Relaxed point defects in Zr2TiN3 (Immm)

Each is one defect in a periodic cell, named by the atoms that it adds and removes. Nearby atoms may have rearranged, and its site needn't be the most stable one. Unless it was free, the lattice is the bulk crystal's, which may come from another functional.

C in place of one N atom (CN26Ti9Zr18), relaxed in PBEsol:
54
Lattice="0 0 9.4306 9.434 0 0 -4.717 6.696 -4.7153" pbc="T T T"
Zr -1.571 2.232 -1.555
Zr 1.577 2.234 -1.555
Zr 4.725 2.232 -1.555
N -1.565 4.462 -1.506
N 1.577 4.464 -1.503
N 4.718 4.462 -1.506
Ti 3.166 0.002 0.002
Ti 6.293 0.002 0.001
Ti 9.421 0 0.002
N 0.004 2.235 0.002
N 3.15 2.235 0.001
N 6.294 2.242 0.002
Ti -3.14 4.541 0.001
Ti 0.012 4.46 0.002
Ti 3.141 4.46 0.002
N 1.577 0.003 1.499
N 4.731 0.003 1.497
N 7.857 0.003 1.497
N -1.565 4.462 1.509
N 1.577 4.464 1.507
N 4.719 4.461 1.509
Zr -1.57 2.232 1.558
Zr 1.577 2.234 1.559
Zr 4.724 2.232 1.558
Zr -0.002 0.003 3.152
Zr 3.156 0.003 3.152
Zr 6.294 0.002 3.15
N 0.001 2.24 3.209
N 3.153 2.24 3.209
N 6.294 2.237 3.212
Zr -3.14 4.467 3.16
Zr 0.008 4.469 3.16
Zr 3.147 4.469 3.16
C 1.577 0.003 4.717
N 4.731 0.003 4.717
N 7.857 0.003 4.717
Ti -1.575 2.242 4.718
Ti 1.576 2.16 4.716
Ti 4.729 2.243 4.717
N -1.567 4.466 4.717
N 1.577 4.459 4.717
N 4.721 4.466 4.717
N 0.002 2.24 6.225
N 3.152 2.24 6.225
N 6.294 2.237 6.222
Zr 3.157 0.003 6.281
Zr 6.294 0.002 6.284
Zr 9.431 0.003 6.281
Zr -3.14 4.467 6.274
Zr 0.007 4.469 6.274
Zr 3.147 4.469 6.274
N 1.577 0.003 7.935
N 4.73 0.003 7.937
N 7.857 0.003 7.937
